Relaxed point defects in BiTm16Te26 (C2/m)

Each is one defect in a periodic cell, named by the atoms that it adds and removes. Nearby atoms may have rearranged, and its site needn't be the most stable one. Unless it was free, the lattice is the bulk crystal's, which may come from another functional.

One Te vacancy (Bi2Te51Tm32), relaxed in r2SCAN+rVV10:
85
Lattice="4.9289 0 6.9464 -4.9226 0 13.8951 3.6951 -27.9028 -0.0006" pbc="T T T"
Te 1.228 -12.89 1.715
Te 1.225 -8.621 1.711
Te 1.253 -4.319 1.72
Tm 2.463 -23.569 3.474
Tm 2.46 -19.266 3.473
Tm 2.459 -15.031 3.467
Tm 2.461 -10.76 3.463
Tm 2.46 -6.505 3.458
Tm 2.589 -2.402 3.639
Te 3.478 0 5.027
Te 3.724 -25.66 5.221
Te 3.698 -21.4 5.212
Te 3.699 -17.144 5.239
Te 3.692 -12.889 5.214
Te 0.004 -10.759 5.239
Te 3.694 -8.629 5.213
Te 0.003 -6.503 5.212
Te 0.03 -2.241 5.221
Te 3.752 -4.468 5.324
Tm 1.234 -17.154 6.944
Tm 4.923 -10.761 6.938
Tm 4.898 -23.501 6.976
Tm 1.203 -4.402 6.976
Te 6.195 -25.681 8.628
Te 2.453 -23.559 8.645
Te 6.155 -17.149 8.642
Te 2.461 -10.757 8.644
Te -1.242 -4.344 8.645
Te 2.5 -2.221 8.628
Te -1.135 0 8.619
Te 6.16 -21.403 8.675
Te 2.468 -19.287 8.668
Te 2.464 -15.017 8.665
Te -1.231 -12.885 8.665
Te -1.227 -8.616 8.669
Te 2.465 -6.5 8.676
Tm 3.695 -25.782 10.374
Tm 0.036 -23.56 10.405
Tm 3.702 -21.445 10.426
Tm 0.004 -19.266 10.409
Tm 3.695 -17.153 10.416
Tm 0.002 -15.025 10.415
Tm 3.694 -12.877 10.417
Tm 0.001 -10.75 10.416
Tm 3.694 -8.638 10.42
Tm 0.007 -6.458 10.426
Tm 3.696 -4.333 10.421
Tm 0 -2.121 10.374
Bi -3.632 -0.002 10.354
Bi 3.452 -0.002 10.587
Te 1.235 -25.69 12.177
Te 4.93 -23.578 12.166
Te 1.23 -21.41 12.163
Te 4.926 -19.286 12.167
Te 1.234 -17.147 12.186
Te 4.928 -15.018 12.166
Te 1.232 -12.886 12.167
Te -2.461 -10.755 12.187
Te 1.231 -8.617 12.167
Te -2.465 -6.493 12.163
Te 1.234 -4.325 12.166
Te -2.46 -2.212 12.178
Te 1.157 0 12.261
Tm 2.482 -23.526 13.875
Tm -1.233 -17.142 13.885
Tm 2.468 -10.748 13.89
Tm -1.213 -4.376 13.876
Te 3.653 -25.675 15.608
Te 0.025 -23.582 15.614
Te 3.703 -21.41 15.616
Te -0.003 -19.281 15.606
Te 3.694 -17.145 15.589
Te 0 -15.012 15.609
Te -0.002 -10.755 15.587
Te 0.008 -6.492 15.616
Te -0.041 -2.227 15.608
Tm 1.233 -21.397 17.353
Tm 1.234 -17.142 17.357
Tm 1.234 -12.872 17.359
Tm 1.237 -8.635 17.356
Tm 1.271 -4.342 17.352
Tm 1.36 -25.5 17.534
Te 2.467 -19.273 19.108
Te 2.464 -15.012 19.109
Te 2.524 -23.435 19.218
